Relaxed surfaces of BeAu2O4HF (Cmcm)

Miller indices refer to the conventional cell with roughly a = 6.7 Å, b = 20.3 Å, c = 6.7 Å. A slab's termination, or an adsorbate's site, needn't be the most stable one. Unless it was free, the lattice is the bulk crystal's, which may come from another functional.

A (010) slab (16 Au, 8 Be, 8 F, 8 H and 32 O atoms), relaxed in r2SCAN+rVV10:
72
Lattice="6.7109 0 0 0 6.6868 0 0 0 33.1709" pbc="T T F"
F 1.377 5.015 7.266
F 5.334 5.015 7.266
Be 0 5.015 7.793
H 1.285 1.672 8.036
H 5.425 1.672 8.036
O 1.961 1.672 8.737
O 4.749 1.672 8.737
O 0 3.607 8.779
O 0 6.423 8.779
Au 1.669 3.364 9.796
Au 5.042 3.364 9.796
Au 1.669 6.666 9.796
Au 5.042 6.666 9.796
O 3.355 0.291 10.826
O 3.355 3.053 10.826
O 1.391 5.015 10.852
O 5.32 5.015 10.852
Be 3.355 1.672 11.662
Be 0 5.015 11.705
O 1.968 1.672 12.516
O 4.743 1.672 12.516
O 0 3.632 12.534
O 0 6.398 12.534
Au 1.688 0.015 13.566
Au 5.023 0.015 13.566
Au 1.688 3.329 13.566
Au 5.023 3.329 13.566
O 3.355 0.295 14.594
O 3.355 3.049 14.594
O 1.361 5.015 14.571
O 5.35 5.015 14.571
Be 3.355 1.672 15.52
H 1.789 5.015 15.497
H 4.922 5.015 15.497
F 2.038 1.672 16.258
F 4.673 1.672 16.258
F 2.038 5.015 16.913
F 4.673 5.015 16.913
H 1.789 1.672 17.674
H 4.922 1.672 17.674
Be 3.355 5.015 17.65
O 1.361 1.672 18.6
O 5.35 1.672 18.6
O 3.355 3.638 18.577
O 3.355 6.392 18.577
Au 1.688 3.358 19.605
Au 5.023 3.358 19.605
Au 1.688 6.672 19.605
Au 5.023 6.672 19.605
O 0 0.289 20.637
O 0 3.055 20.637
O 1.968 5.015 20.655
O 4.743 5.015 20.655
Be 0 1.672 21.466
Be 3.355 5.015 21.509
O 1.391 1.672 22.319
O 5.32 1.672 22.319
O 3.355 3.634 22.345
O 3.355 6.396 22.345
Au 1.669 0.021 23.375
Au 5.042 0.021 23.375
Au 1.669 3.323 23.375
Au 5.042 3.323 23.375
O 0 0.264 24.392
O 0 3.079 24.392
O 1.961 5.015 24.434
O 4.749 5.015 24.434
H 1.285 5.015 25.135
H 5.425 5.015 25.135
Be 0 1.672 25.378
F 1.377 1.672 25.905
F 5.334 1.672 25.905

A (010) slab (24 Au, 12 Be, 12 F, 12 H and 48 O atoms), relaxed in r2SCAN+rVV10 with the first 40 atoms held:
108
Lattice="6.7109 0 0 0 6.6868 0 0 0 42.9741" pbc="T T F"
F 2.038 1.672 16.258
F 4.673 1.672 16.258
F 2.038 5.015 16.913
F 4.673 5.015 16.913
H 1.79 1.672 17.673
H 4.921 1.672 17.673
Be 3.355 5.015 17.651
O 1.361 1.672 18.599
O 5.35 1.672 18.599
O 3.355 3.638 18.576
O 3.355 6.392 18.576
Au 1.688 3.358 19.604
Au 5.023 3.358 19.604
Au 1.688 6.673 19.604
Au 5.023 6.673 19.604
O 0 0.288 20.636
O 0 3.055 20.636
O 1.968 5.015 20.655
O 4.743 5.015 20.655
Be 0 1.672 21.468
Be 3.355 5.015 21.506
O 1.388 1.672 22.319
O 5.323 1.672 22.319
O 3.355 3.632 22.338
O 3.355 6.398 22.338
Au 1.668 0.014 23.37
Au 5.043 0.014 23.37
Au 1.668 3.329 23.37
Au 5.043 3.329 23.37
O 0 0.294 24.398
O 0 3.049 24.398
O 1.995 5.015 24.375
O 4.716 5.015 24.375
Be 0 1.672 25.323
H 1.566 5.015 25.301
H 5.145 5.015 25.301
F 1.318 1.672 26.061
F 5.393 1.672 26.061
F 1.318 5.015 26.716
F 5.393 5.015 26.716
F 1.377 5.015 7.266
F 5.334 5.015 7.266
Be 0 5.015 7.793
H 1.285 1.672 8.036
H 5.425 1.672 8.036
O 1.961 1.672 8.737
O 4.749 1.672 8.737
O 0 3.607 8.779
O 0 6.423 8.779
Au 1.669 3.364 9.796
Au 5.042 3.364 9.796
Au 1.669 6.666 9.796
Au 5.042 6.666 9.796
O 3.355 0.291 10.826
O 3.355 3.053 10.826
O 1.391 5.015 10.852
O 5.32 5.015 10.852
Be 3.355 1.672 11.662
Be 0 5.015 11.705
O 1.968 1.672 12.516
O 4.743 1.672 12.516
O 0 3.632 12.534
O 0 6.398 12.534
Au 1.688 0.015 13.566
Au 5.023 0.015 13.566
Au 1.688 3.329 13.566
Au 5.023 3.329 13.566
O 3.355 0.295 14.594
O 3.355 3.049 14.594
O 1.361 5.015 14.571
O 5.35 5.015 14.571
Be 3.355 1.672 15.52
H 1.789 5.015 15.497
H 4.922 5.015 15.497
H 1.567 1.672 27.477
H 5.144 1.672 27.477
Be 0 5.015 27.454
O 1.995 1.672 28.403
O 4.716 1.672 28.403
O 0 3.638 28.38
O 0 6.392 28.38
Au 1.667 3.358 29.408
Au 5.044 3.358 29.408
Au 1.667 6.672 29.408
Au 5.044 6.672 29.408
O 3.355 0.289 30.441
O 3.355 3.055 30.441
O 1.387 5.015 30.458
O 5.324 5.015 30.458
Be 3.355 1.672 31.269
Be 0 5.015 31.312
O 1.965 1.672 32.122
O 4.746 1.672 32.122
O 0 3.634 32.148
O 0 6.396 32.148
Au 1.686 0.021 33.179
Au 5.024 0.021 33.179
Au 1.686 3.323 33.179
Au 5.024 3.323 33.179
O 3.355 0.264 34.195
O 3.355 3.079 34.195
O 1.394 5.015 34.237
O 5.317 5.015 34.237
H 2.07 5.015 34.938
H 4.641 5.015 34.938
Be 3.355 1.672 35.181
F 1.978 1.672 35.708
F 4.733 1.672 35.708
